Relaxed structures from a DFT study of these cases:
- an O vacancy near the interface of amorphous Al2O3 on bixbyite In2O3(001)
- an O vacancy with added 2 H near the interface of amorphous Al2O3 on bixbyite In2O3(001)

They can include metastable forms and reference structures, such as a clean host or a free molecule. Learned potentials proposed many of the starting structures, and made any amorphous part.

A periodic cell (Al44H2In48O137, charge +2), relaxed in r2SCAN:
231
Lattice="10.1571 0 0 0 10.1571 0 0 0 26.5713" pbc="T T T"
O 6.502 4.071 0.094
O 1.958 4.532 0.282
O 3.879 9.489 0.336
In 2.681 7.784 0.95
In 7.875 2.719 1.105
In 0.079 4.988 1.069
In 7.6 7.77 1.143
In 0.213 9.84 1.058
In 5.293 0.582 1.238
In 2.707 2.797 1.234
In 5.345 5.449 1.25
O 9.318 1.254 2.077
O 1.208 6.448 2.133
O 6.311 9.11 2.136
O 4.216 4.038 2.222
O 4.012 6.803 2.337
O 1.728 9.179 2.406
O 3.677 1.346 2.541
O 8.755 4.142 2.473
O 6.801 6.341 2.521
O 9.082 8.667 2.465
O 6.52 1.752 2.614
O 1.389 3.639 2.688
In 7.837 0.131 3.305
In 2.673 5.249 3.296
In 0.497 7.769 3.636
In 4.939 2.682 3.746
In 9.998 2.667 3.659
In 5.539 7.755 3.659
In 2.692 0.149 3.974
In 7.814 5.222 4.045
O 1.377 1.695 4.821
O 6.473 3.669 4.824
O 9.139 6.798 4.792
O 4.036 8.722 4.758
O 8.773 1.255 4.86
O 3.684 4.141 4.902
O 1.76 6.35 4.873
O 6.826 9.185 4.85
O 9.238 4.019 5.25
O 6.349 6.433 5.238
O 1.288 9.097 5.205
O 4.139 1.328 5.272
In 0.192 0.483 6.194
In 2.723 2.693 6.195
In 7.818 2.678 6.202
In 5.257 4.884 6.218
In 0.202 5.565 6.187
In 2.713 7.762 6.19
In 7.796 7.767 6.184
In 5.272 9.956 6.183
O 6.388 1.337 7.182
O 1.307 4.032 7.201
O 4.142 6.42 7.198
O 9.236 9.1 7.167
O 8.787 6.346 7.54
O 3.699 9.179 7.541
O 1.771 1.256 7.567
O 9.158 1.71 7.636
O 6.842 4.098 7.55
O 1.399 6.794 7.64
O 6.467 8.735 7.622
O 4.067 3.642 7.669
In 7.814 0.139 8.371
In 2.728 5.216 8.402
In 0.564 2.67 8.725
In 5.624 2.666 8.734
In 4.921 7.769 8.711
In 10.017 7.763 8.713
In 7.846 5.202 9.044
In 2.751 0.141 9.072
O 6.476 6.785 9.807
O 4.092 1.7 9.911
O 9.194 3.637 9.854
O 1.402 8.718 9.888
O 8.797 9.191 9.927
O 6.862 1.222 9.958
O 1.792 4.095 9.988
O 3.688 6.345 9.968
O 1.33 1.33 10.332
O 6.439 4.002 10.292
O 9.278 6.396 10.311
O 4.163 9.101 10.329
In 7.881 2.668 11.228
In 5.295 5.542 11.175
In 7.826 7.737 11.191
In 5.267 0.483 11.29
In 2.742 2.64 11.311
In 0.215 4.836 11.279
In 2.737 7.773 11.281
In 0.226 9.955 11.261
O 4.202 4.044 12.192
O 6.375 9.07 12.281
O 9.327 1.343 12.35
O 1.299 6.373 12.361
O 6.895 6.254 12.516
O 6.556 1.754 12.646
O 8.844 4.042 12.639
O 9.159 8.727 12.611
O 4.064 6.843 12.723
O 1.756 9.134 12.696
O 3.73 1.273 12.779
O 1.434 3.597 12.759
In 7.847 0.118 13.312
In 2.779 5.203 13.423
In 5.01 2.731 13.713
In 5.714 7.55 13.726
In 0.432 7.686 13.775
In 10.113 2.662 13.931
In 7.902 5.179 14.114
In 2.757 10.021 14.298
O 8.844 6.957 14.759
O 3.695 3.979 14.893
O 6.995 8.89 14.925
O 6.609 3.489 15.088
O 5.853 1.044 15.229
O 8.707 1.037 15.161
O 1.197 1.35 15.196
O 6.107 6.068 15.171
O 2.242 6.307 15.26
H 6.499 9.658 15.299
O 9.232 3.996 15.372
O 1.052 8.794 15.473
Al 7.289 1.961 15.761
H 3.745 2.606 15.928
Al 8.088 7.936 16.024
Al 0.031 0.105 16.121
Al 4.567 0.384 16.211
Al 6.018 4.727 16.281
Al 2.989 4.957 16.329
O 1.477 3.932 16.401
O 3.559 1.863 16.581
Al 1.555 7.255 16.707
Al 1.732 2.216 16.845
Al 10.048 4.728 16.759
O 9.095 9.058 16.954
O 10.105 6.477 17.1
O 4.579 4.254 17.177
O 7.009 7.553 17.339
O 7.457 4.845 17.385
O 7.226 2.03 17.517
O 0.591 1.051 17.585
O 5.406 9.88 17.564
O 2.669 6.092 17.702
O 1.365 8.469 18.061
O 9.673 3.908 18.36
Al 7.551 6.286 18.435
O 2.295 2.88 18.527
Al 7.918 3.399 18.468
Al 9.78 8.206 18.459
Al 4.058 3.225 18.561
Al 5.769 8.25 18.589
Al 6.399 0.816 18.716
O 4.05 7.971 18.952
O 4.896 1.808 19.337
Al 0.695 0.746 19.357
O 6.149 6.593 19.387
Al 2.533 8.72 19.382
Al 0.98 3.657 19.459
Al 3.216 6.197 19.452
O 8.855 6.969 19.466
O 6.752 9.405 19.546
O 2.401 0.288 19.75
O 6.823 3.934 19.702
O 4.176 4.562 19.696
O 9.663 9.587 19.654
O 7.611 1.478 19.977
O 0.225 2.226 20.237
O 1.771 4.959 20.299
O 2.036 7.369 20.361
Al 5.87 5.351 20.619
Al 8.137 9.88 20.68
Al 3.89 1.032 20.792
Al 6.455 2.604 20.93
O 4.248 6.292 21.225
Al 8.52 6.816 21.297
O 3.062 2.497 21.527
Al 3.67 4.249 21.475
O 5.514 1.245 21.719
Al 9.266 2.305 21.68
O 7.261 5.7 21.722
Al 1.607 6.208 21.712
O 5.417 3.965 21.804
O 7.822 8.407 21.794
O 3.693 9.523 21.763
O 9.095 0.568 22.039
O 7.74 2.997 22.084
O 9.996 6.152 22.051
Al 3.957 7.747 22.217
O 0.142 3.43 22.573
O 2.478 4.699 22.725
O 1.443 0.986 22.921
Al 1.82 2.875 22.862
O 2.375 7.383 22.901
Al 6.904 4.265 23.1
Al 2.889 0.015 23.207
Al 10.123 0.085 23.409
Al 6.904 8.32 23.37
Al 5.701 1.207 23.48
Al 9.915 4.991 23.456
O 5.183 7.78 23.505
O 0.081 8.584 23.953
O 6.876 10.051 23.986
O 4.074 0.95 24.104
O 6.14 2.758 24.148
O 8.386 4.682 24.185
O 6.089 5.433 24.159
O 7.924 7.386 24.434
O 1.685 3.142 24.633
O 0.842 5.882 24.587
Al 1.734 7.737 24.58
O 2.46 9.389 24.671
O 9.48 1.079 24.784
Al 4.809 6.392 24.906
Al 2.325 4.883 25.17
O 4.106 4.615 25.329
Al 7.448 5.804 25.287
Al 7.911 0.379 25.381
Al 9.419 7.79 25.398
O 3.118 6.84 25.468
Al 0.47 2.261 25.591
Al 5.267 3.295 25.579
Al 3.223 0.499 25.755
O 6.008 6.764 26.294
O 0.858 8.088 26.327
O 8.591 9.171 26.308
O 4.223 2.026 26.427
O 1.59 1.182 26.546
O 6.929 1.215 26.508
O 9.589 3.255 26.548
O 8.777 6.358 26.543

A periodic cell (Al44H2In48O137, charge +2), relaxed in r2SCAN:
231
Lattice="10.1571 0 0 0 10.1571 0 0 0 26.5713" pbc="T T T"
O 6.492 4.056 0.108
O 1.959 4.53 0.289
O 3.873 9.486 0.341
In 2.674 7.784 0.952
In 7.87 2.711 1.11
In 0.075 4.979 1.079
In 7.593 7.769 1.142
In 0.206 9.843 1.061
In 5.286 0.582 1.242
In 2.699 2.793 1.238
In 5.341 5.444 1.258
O 9.309 1.254 2.088
O 1.195 6.449 2.139
O 6.302 9.109 2.137
O 4.201 4.04 2.229
O 4.001 6.803 2.339
O 1.715 9.18 2.411
O 3.662 1.345 2.546
O 8.738 4.143 2.479
O 6.788 6.348 2.525
O 9.069 8.671 2.466
O 6.504 1.753 2.619
O 1.373 3.639 2.691
In 7.822 0.132 3.311
In 2.654 5.253 3.303
In 0.478 7.773 3.639
In 9.975 2.677 3.669
In 5.516 7.765 3.661
In 4.918 2.684 3.753
In 2.664 0.159 3.981
In 7.79 5.229 4.049
O 1.348 1.705 4.833
O 6.443 3.681 4.828
O 9.11 6.813 4.798
O 4.008 8.731 4.764
O 8.743 1.267 4.868
O 3.657 4.147 4.909
O 1.734 6.359 4.88
O 6.796 9.198 4.856
O 6.32 6.444 5.24
O 1.255 9.111 5.212
O 4.104 1.34 5.28
O 9.207 4.031 5.258
In 0.157 0.497 6.205
In 2.687 2.708 6.204
In 7.781 2.692 6.209
In 5.222 4.899 6.223
In 0.166 5.585 6.194
In 2.678 7.779 6.197
In 7.76 7.781 6.189
In 5.236 9.967 6.19
O 6.344 1.355 7.191
O 1.268 4.051 7.203
O 4.106 6.437 7.202
O 9.194 9.12 7.18
O 8.745 6.364 7.547
O 1.725 1.282 7.586
O 9.114 1.725 7.645
O 6.798 4.114 7.554
O 1.354 6.82 7.647
O 6.426 8.749 7.627
O 3.654 9.203 7.555
O 4.022 3.657 7.682
In 7.766 0.159 8.383
In 2.685 5.243 8.405
In 0.507 2.701 8.733
In 5.574 2.683 8.744
In 4.876 7.793 8.722
In 9.971 7.788 8.724
In 2.697 0.168 9.089
In 7.789 5.23 9.05
O 6.426 6.814 9.827
O 9.13 3.662 9.863
O 1.342 8.761 9.899
O 8.741 9.216 9.946
O 6.8 1.243 9.964
O 4.035 1.724 9.957
O 1.728 4.133 9.981
O 3.63 6.384 9.967
O 6.381 4.03 10.289
O 9.217 6.433 10.313
O 4.117 9.141 10.341
O 1.267 1.365 10.358
In 7.797 2.693 11.243
In 5.234 5.564 11.177
In 7.778 7.768 11.222
In 5.217 0.509 11.315
In 2.677 2.686 11.313
In 0.156 4.886 11.267
In 2.683 7.827 11.286
In 0.15 9.991 11.286
O 4.135 4.045 12.159
O 6.314 9.088 12.306
O 9.209 1.373 12.361
O 1.231 6.444 12.352
O 6.843 6.275 12.533
O 8.766 4.104 12.619
O 6.441 1.777 12.662
O 1.374 3.655 12.747
O 4.023 6.874 12.69
O 9.105 8.768 12.659
O 1.721 9.203 12.705
O 3.629 1.304 12.898
In 7.741 0.127 13.375
In 2.71 5.28 13.379
In 5.649 7.544 13.743
In 4.922 2.798 13.781
In 0.434 7.756 13.835
In 9.987 2.76 13.871
In 7.883 5.26 14.136
In 2.499 0.183 14.315
O 3.791 4.271 14.816
O 8.826 7.04 14.791
O 6.755 8.929 15.027
H 4.133 9.088 14.995
O 0.941 1.46 15.118
O 6.636 3.561 15.053
O 8.55 1.032 15.186
O 6.123 6.136 15.249
O 2.138 6.371 15.25
O 5.662 1.255 15.28
O 9.249 4.11 15.345
O 1.108 8.996 15.446
Al 7.19 2.018 15.769
Al 5.423 9.801 15.843
Al 7.961 7.995 15.997
Al 10.068 0.172 16.11
O 3.195 1.301 16.185
H 4.095 1.657 16.18
Al 5.993 4.724 16.276
Al 3.008 4.931 16.289
O 1.506 3.93 16.368
Al 10.09 4.751 16.745
Al 1.737 2.189 16.768
Al 1.617 7.234 16.752
O 9.081 9.038 16.909
O 4.578 4.06 17.121
O 0.012 6.486 17.153
O 7.431 4.825 17.398
O 7.036 7.54 17.398
O 7.221 2.035 17.523
O 5.575 9.79 17.543
O 0.548 1.078 17.552
O 2.784 6.083 17.665
O 1.391 8.466 18.049
O 9.701 3.899 18.326
O 2.361 2.824 18.442
Al 9.79 8.152 18.404
Al 7.939 3.387 18.464
Al 7.565 6.25 18.453
Al 4.099 3.205 18.596
Al 6.424 0.795 18.712
Al 5.818 8.232 18.654
O 4.085 7.973 18.968
Al 0.696 0.714 19.309
O 4.907 1.756 19.314
Al 1.03 3.615 19.399
Al 3.272 6.192 19.448
O 6.176 6.575 19.427
Al 2.555 8.714 19.374
O 8.875 6.936 19.47
O 6.735 9.411 19.632
O 9.662 9.552 19.608
O 6.863 3.921 19.723
O 4.226 4.554 19.688
O 2.396 0.271 19.755
O 7.65 1.475 19.968
O 0.26 2.206 20.199
O 1.811 4.926 20.243
O 2.065 7.341 20.336
Al 5.909 5.329 20.647
Al 8.171 9.854 20.681
Al 3.904 1.007 20.78
Al 6.493 2.584 20.94
O 4.266 6.271 21.229
Al 8.552 6.793 21.297
O 3.082 2.483 21.506
Al 3.696 4.233 21.468
Al 9.291 2.29 21.641
O 5.527 1.239 21.714
O 7.295 5.678 21.747
Al 1.634 6.178 21.684
O 5.441 3.946 21.812
O 7.867 8.383 21.804
O 3.712 9.508 21.762
O 9.134 0.552 22.017
O 10.029 6.126 22.039
O 7.767 2.966 22.101
Al 3.972 7.731 22.216
O 0.157 3.415 22.545
O 2.485 4.684 22.69
Al 1.832 2.866 22.848
O 1.464 0.983 22.927
O 2.386 7.364 22.885
Al 6.934 4.24 23.117
Al 2.907 0.006 23.203
Al 10.14 0.08 23.406
Al 9.941 4.971 23.448
Al 6.926 8.304 23.365
Al 5.714 1.196 23.476
O 5.203 7.759 23.499
O 0.094 8.578 23.953
O 6.89 10.038 23.978
O 4.087 0.944 24.103
O 6.157 2.741 24.157
O 8.415 4.669 24.194
O 6.111 5.41 24.17
O 7.939 7.376 24.441
O 1.677 3.154 24.621
O 0.856 5.878 24.582
Al 1.744 7.722 24.566
O 2.479 9.373 24.663
O 9.484 1.075 24.775
Al 4.822 6.375 24.904
Al 2.329 4.885 25.182
O 4.108 4.601 25.314
Al 7.469 5.797 25.289
Al 7.916 0.373 25.377
Al 9.432 7.787 25.402
O 3.128 6.827 25.464
Al 0.469 2.261 25.583
Al 5.27 3.284 25.58
Al 3.224 0.491 25.752
O 6.014 6.753 26.296
O 0.868 8.086 26.326
O 8.599 9.167 26.307
O 4.219 2.021 26.428
O 1.589 1.179 26.536
O 6.932 1.201 26.512
O 9.591 3.244 26.557
O 8.784 6.354 26.551

A periodic cell (Al44H2In48O137, charge +1, net moment 1 μB), relaxed in r2SCAN:
231
Lattice="10.1571 0 0 0 10.1571 0 0 0 26.5713" pbc="T T T"
O 6.5 4.065 0.088
O 1.959 4.518 0.272
O 3.881 9.482 0.326
In 2.678 7.781 0.952
In 7.875 2.712 1.105
In 0.084 4.973 1.081
In 7.606 7.768 1.144
In 0.212 9.841 1.06
In 5.29 0.578 1.238
In 2.707 2.792 1.238
In 5.353 5.446 1.259
O 9.315 1.255 2.071
O 1.208 6.45 2.126
O 6.311 9.107 2.125
O 4.212 4.035 2.215
O 4.013 6.801 2.329
O 1.727 9.179 2.397
O 3.67 1.343 2.533
O 8.744 4.143 2.466
O 6.803 6.346 2.515
O 9.082 8.67 2.455
O 6.512 1.752 2.604
O 1.376 3.645 2.677
In 7.832 0.132 3.311
In 2.668 5.252 3.306
In 0.491 7.77 3.64
In 9.987 2.674 3.669
In 5.53 7.763 3.663
In 4.931 2.682 3.752
In 2.679 0.156 3.98
In 7.804 5.227 4.05
O 1.365 1.703 4.819
O 6.46 3.677 4.815
O 9.123 6.809 4.785
O 4.019 8.729 4.752
O 6.809 9.193 4.844
O 8.76 1.265 4.856
O 3.673 4.143 4.897
O 1.747 6.359 4.87
O 9.225 4.029 5.244
O 6.335 6.44 5.228
O 1.269 9.108 5.199
O 4.12 1.335 5.266
In 0.176 0.494 6.206
In 2.704 2.703 6.206
In 7.799 2.69 6.209
In 5.24 4.896 6.224
In 0.182 5.58 6.197
In 2.695 7.776 6.2
In 7.778 7.777 6.189
In 5.251 9.965 6.192
O 6.363 1.352 7.179
O 1.287 4.045 7.197
O 4.123 6.434 7.194
O 9.214 9.115 7.172
O 6.818 4.113 7.543
O 8.765 6.359 7.536
O 3.673 9.2 7.547
O 1.746 1.274 7.577
O 9.136 1.724 7.633
O 1.374 6.815 7.64
O 6.444 8.744 7.617
O 4.042 3.65 7.671
In 7.788 0.154 8.381
In 2.705 5.236 8.409
In 0.529 2.692 8.737
In 5.593 2.676 8.742
In 4.898 7.786 8.723
In 9.994 7.785 8.726
In 7.811 5.227 9.047
In 2.717 0.163 9.091
O 6.449 6.807 9.825
O 9.153 3.66 9.858
O 1.365 8.756 9.902
O 8.765 9.214 9.944
O 6.823 1.238 9.952
O 4.055 1.718 9.96
O 1.755 4.121 9.984
O 3.655 6.372 9.966
O 6.405 4.022 10.277
O 9.242 6.431 10.309
O 4.14 9.133 10.336
O 1.29 1.359 10.359
In 7.825 2.69 11.237
In 5.257 5.543 11.176
In 7.8 7.765 11.217
In 5.245 0.504 11.309
In 2.703 2.674 11.325
In 0.184 4.881 11.265
In 2.706 7.817 11.285
In 0.17 9.987 11.291
O 4.167 4.024 12.179
O 6.333 9.084 12.31
O 9.239 1.369 12.373
O 1.258 6.431 12.355
O 6.875 6.257 12.53
O 6.462 1.788 12.638
O 8.808 4.091 12.628
O 4.045 6.867 12.694
O 9.113 8.768 12.672
O 1.737 9.187 12.721
O 1.41 3.646 12.762
O 3.65 1.282 12.941
In 7.749 0.144 13.379
In 2.746 5.268 13.378
In 5.684 7.535 13.724
In 4.942 2.769 13.819
In 0.443 7.744 13.818
In 10.035 2.738 13.876
In 7.916 5.243 14.13
In 2.548 0.13 14.336
O 3.835 4.288 14.837
O 8.86 7.011 14.809
O 6.79 8.917 15.025
H 4.159 9.112 15.021
O 1.04 1.453 15.139
O 6.666 3.577 15.065
O 8.634 1.043 15.197
O 5.802 1.234 15.194
O 6.163 6.163 15.258
O 2.155 6.357 15.261
O 9.27 4.074 15.371
O 1.135 8.955 15.475
Al 7.264 2.039 15.758
Al 5.477 9.835 15.806
Al 7.975 7.976 15.989
Al 10.099 0.162 16.115
Al 5.992 4.741 16.256
Al 3.023 4.952 16.294
O 3.222 1.193 16.379
O 1.539 3.92 16.393
Al 10.122 4.753 16.747
Al 1.617 7.267 16.729
Al 1.758 2.169 16.788
O 9.093 9.028 16.906
H 3.68 0.771 17.121
O 4.592 4.121 17.145
O 0.027 6.489 17.168
O 7.432 4.847 17.396
O 7.032 7.571 17.402
O 7.247 2.042 17.522
O 5.525 9.828 17.524
O 0.525 1.092 17.566
O 2.781 6.107 17.674
O 1.391 8.479 18.06
O 9.708 3.914 18.335
Al 7.943 3.42 18.442
Al 7.555 6.271 18.446
Al 9.793 8.144 18.398
O 2.368 2.821 18.468
Al 4.107 3.221 18.577
Al 5.803 8.242 18.639
Al 6.431 0.809 18.697
O 4.079 7.995 18.982
Al 0.681 0.713 19.309
O 4.901 1.758 19.299
Al 1.031 3.614 19.403
Al 3.265 6.195 19.446
O 6.161 6.579 19.418
Al 2.541 8.714 19.391
O 8.866 6.939 19.469
O 6.731 9.417 19.602
O 9.657 9.546 19.613
O 2.393 0.279 19.746
O 6.858 3.912 19.713
O 4.224 4.556 19.693
O 7.642 1.46 19.983
O 0.255 2.206 20.203
O 1.811 4.923 20.254
O 2.056 7.338 20.343
Al 5.9 5.325 20.632
Al 8.16 9.855 20.672
Al 3.899 1.014 20.772
Al 6.492 2.583 20.935
O 4.261 6.273 21.228
Al 8.544 6.794 21.29
O 3.078 2.484 21.506
Al 3.69 4.234 21.464
Al 9.283 2.286 21.638
O 5.519 1.24 21.707
O 7.288 5.676 21.732
Al 1.629 6.176 21.689
O 5.437 3.945 21.805
O 7.851 8.384 21.793
O 3.701 9.508 21.752
O 9.128 0.548 22.015
O 10.021 6.126 22.035
O 7.762 2.967 22.098
Al 3.967 7.732 22.212
O 0.151 3.413 22.542
O 2.483 4.683 22.694
Al 1.827 2.863 22.842
O 1.459 0.979 22.915
O 2.383 7.365 22.885
Al 6.926 4.244 23.108
Al 2.902 0.005 23.196
Al 10.137 0.077 23.401
Al 9.932 4.97 23.444
Al 6.92 8.306 23.361
Al 5.711 1.198 23.469
O 5.197 7.767 23.493
O 0.09 8.575 23.943
O 6.889 10.041 23.97
O 4.085 0.94 24.093
O 6.151 2.745 24.146
O 8.405 4.67 24.185
O 6.106 5.419 24.154
O 7.936 7.375 24.43
O 1.679 3.143 24.611
O 0.854 5.871 24.571
Al 1.742 7.722 24.568
O 2.474 9.374 24.656
O 9.485 1.075 24.768
Al 4.818 6.372 24.901
Al 2.329 4.878 25.168
O 4.108 4.597 25.297
Al 7.46 5.794 25.288
Al 7.917 0.375 25.372
Al 9.428 7.785 25.395
O 3.126 6.824 25.455
Al 0.473 2.259 25.582
Al 5.271 3.283 25.575
Al 3.226 0.491 25.747
O 6.011 6.75 26.285
O 0.868 8.081 26.312
O 8.598 9.167 26.296
O 4.222 2.019 26.417
O 1.593 1.176 26.527
O 6.93 1.21 26.495
O 9.59 3.248 26.541
O 8.784 6.354 26.539

A periodic cell (Al44H2In48O137, charge +4), relaxed in r2SCAN:
231
Lattice="10.1571 0 0 0 10.1571 0 0 0 26.5713" pbc="T T T"
O 9.597 3.255 0.005
O 8.811 6.371 0.017
O 6.524 4.091 0.09
O 1.967 4.541 0.293
O 3.877 9.503 0.322
In 2.685 7.806 0.952
In 7.875 2.723 1.119
In 0.087 4.984 1.106
In 0.218 9.868 1.064
In 5.291 0.595 1.233
In 2.711 2.806 1.232
In 7.611 7.792 1.155
In 5.364 5.461 1.28
O 9.317 1.27 2.091
O 1.212 6.473 2.131
O 6.31 9.13 2.136
O 4.215 4.052 2.219
O 4.012 6.822 2.338
O 1.725 9.201 2.404
O 3.669 1.36 2.534
O 8.741 4.154 2.489
O 6.803 6.371 2.535
O 9.081 8.694 2.469
O 6.511 1.768 2.612
O 1.381 3.656 2.688
In 7.829 0.15 3.311
In 2.666 5.272 3.293
In 0.486 7.79 3.633
In 4.927 2.697 3.744
In 9.983 2.691 3.666
In 5.521 7.786 3.657
In 2.67 0.178 3.972
In 7.798 5.246 4.051
O 1.352 1.717 4.831
O 6.448 3.696 4.829
O 9.118 6.832 4.801
O 4.014 8.753 4.762
O 8.751 1.278 4.876
O 3.663 4.166 4.899
O 1.743 6.376 4.872
O 6.802 9.217 4.86
O 6.326 6.464 5.241
O 1.256 9.127 5.211
O 4.11 1.359 5.274
O 9.21 4.044 5.258
In 0.162 0.511 6.199
In 2.69 2.724 6.184
In 7.789 2.706 6.198
In 5.227 4.918 6.201
In 0.173 5.597 6.173
In 2.683 7.8 6.181
In 7.763 7.798 6.18
In 5.24 9.986 6.178
O 6.349 1.369 7.188
O 1.266 4.059 7.188
O 4.117 6.459 7.194
O 9.195 9.141 7.201
O 8.746 6.378 7.547
O 1.727 1.299 7.59
O 6.802 4.125 7.558
O 1.359 6.829 7.629
O 6.438 8.767 7.638
O 3.662 9.223 7.555
O 9.113 1.744 7.66
O 4.027 3.674 7.665
In 2.693 5.261 8.35
In 7.768 0.176 8.37
In 0.515 2.713 8.721
In 5.578 2.703 8.709
In 4.874 7.816 8.704
In 9.973 7.792 8.691
In 7.777 5.249 9.037
In 2.695 0.186 9.079
O 6.402 6.82 9.833
O 4.047 1.764 9.949
O 9.143 3.679 9.896
O 1.757 4.156 9.937
O 1.333 8.766 9.852
O 6.801 1.252 9.961
O 3.617 6.391 9.957
O 8.727 9.249 10.002
O 6.37 4.05 10.306
O 9.2 6.457 10.308
O 1.278 1.398 10.394
O 4.102 9.159 10.351
In 7.784 2.699 11.204
In 0.212 4.946 11.2
In 5.174 5.565 11.165
In 7.751 7.781 11.189
In 0.158 9.973 11.242
In 5.202 0.549 11.291
In 2.732 2.769 11.276
In 2.662 7.81 11.252
O 4.158 4.092 12.299
O 1.237 6.442 12.349
O 6.264 9.128 12.313
O 9.223 1.312 12.413
O 6.742 6.368 12.514
O 8.819 4.103 12.643
O 1.663 9.204 12.595
O 6.468 1.814 12.657
O 1.415 3.742 12.665
O 3.966 6.874 12.731
O 9.002 8.612 12.81
O 3.637 1.345 12.891
In 7.713 0.112 13.317
In 2.675 5.327 13.551
In 10.108 2.761 13.695
In 5.539 7.683 13.726
In 4.9 2.788 13.871
In 7.726 5.257 13.914
In 0.477 7.741 13.864
In 2.325 0.297 14.123
O 6.611 3.739 14.973
O 3.563 4.122 14.983
O 1.194 1.805 15.088
O 2.001 6.846 15.12
O 6.817 8.878 15.128
O 4.05 9.215 15.063
O 5.906 1.305 15.227
O 8.946 6.381 15.216
O 0.899 9.321 15.184
O 6.258 6.336 15.29
O 8.515 0.674 15.418
H 3.501 8.49 15.424
O 9.079 3.178 15.622
Al 7.424 2.264 15.727
H 7.913 10.094 15.673
Al 5.519 9.909 15.893
O 1.091 4.34 16.13
Al 7.721 7.576 16.079
Al 6.115 4.872 16.303
Al 10.014 9.998 16.361
Al 0.522 2.659 16.548
Al 2.89 4.431 16.611
Al 9.57 5.046 16.604
Al 1.654 6.994 16.849
O 8.973 8.694 16.951
O 4.804 4.078 17.139
O 7.734 4.947 17.235
O 0.343 1.107 17.512
O 7.188 2.183 17.458
O 0.085 6.441 17.467
O 2.865 5.952 17.609
O 6.842 7.363 17.579
O 5.65 9.887 17.601
O 1.427 8.503 17.856
O 2.46 3.193 18.05
O 9.788 3.725 18.121
Al 9.841 7.951 18.461
Al 4.219 3.268 18.569
Al 7.995 3.365 18.56
Al 6.494 0.962 18.679
Al 7.434 6.135 18.765
Al 5.867 8.35 18.778
O 4.101 7.992 18.905
Al 0.708 0.725 19.261
O 4.946 1.84 19.337
Al 1.103 3.683 19.257
Al 2.557 8.74 19.254
Al 3.298 6.215 19.416
O 2.432 0.315 19.621
O 7.082 4.518 19.56
O 4.292 4.63 19.644
O 8.856 6.909 19.595
O 9.762 9.486 19.579
O 6.901 9.64 19.653
O 7.647 1.99 19.794
O 6.238 6.918 19.833
O 0.355 2.257 20.099
O 1.873 4.935 20.184
O 2.002 7.359 20.196
Al 8.335 9.63 20.732
Al 3.928 1.024 20.772
Al 5.905 5.51 20.826
Al 6.453 2.623 21.033
O 4.181 6.295 21.248
O 3.088 2.5 21.435
Al 3.668 4.255 21.391
Al 8.579 6.726 21.402
Al 9.303 2.344 21.534
Al 1.658 6.204 21.648
O 5.563 1.235 21.713
O 5.443 3.971 21.721
O 3.703 9.543 21.725
O 9.142 0.589 21.902
O 7.3 5.686 21.936
O 7.936 8.333 21.878
O 7.789 3.018 22.081
O 10.078 6.09 22.058
Al 3.967 7.773 22.242
O 0.163 3.425 22.467
O 2.479 4.695 22.631
Al 1.829 2.895 22.811
O 2.356 7.423 22.831
O 1.455 1.014 22.884
Al 2.89 0.039 23.179
Al 7.03 4.243 23.203
Al 10.124 0.125 23.379
Al 6.945 8.281 23.421
Al 5.725 1.182 23.493
Al 10.017 4.942 23.485
O 5.224 7.739 23.483
O 0.078 8.628 23.937
O 6.903 10.03 23.98
O 4.076 0.982 24.065
O 6.18 2.745 24.132
O 6.146 5.377 24.232
O 8.489 4.653 24.253
O 7.958 7.353 24.479
O 1.607 3.233 24.574
O 0.883 5.931 24.586
Al 1.747 7.747 24.552
O 2.498 9.388 24.631
O 9.465 1.124 24.729
Al 4.843 6.356 24.927
Al 2.339 4.936 25.207
O 4.105 4.599 25.287
Al 7.93 0.392 25.382
Al 7.5 5.772 25.363
O 3.144 6.836 25.432
Al 9.451 7.803 25.412
Al 0.458 2.295 25.571
Al 5.291 3.306 25.568
Al 3.226 0.51 25.739
O 6.021 6.767 26.314
O 0.892 8.118 26.305
O 8.62 9.193 26.307
O 4.233 2.037 26.406
O 1.595 1.208 26.492
O 6.931 1.229 26.494
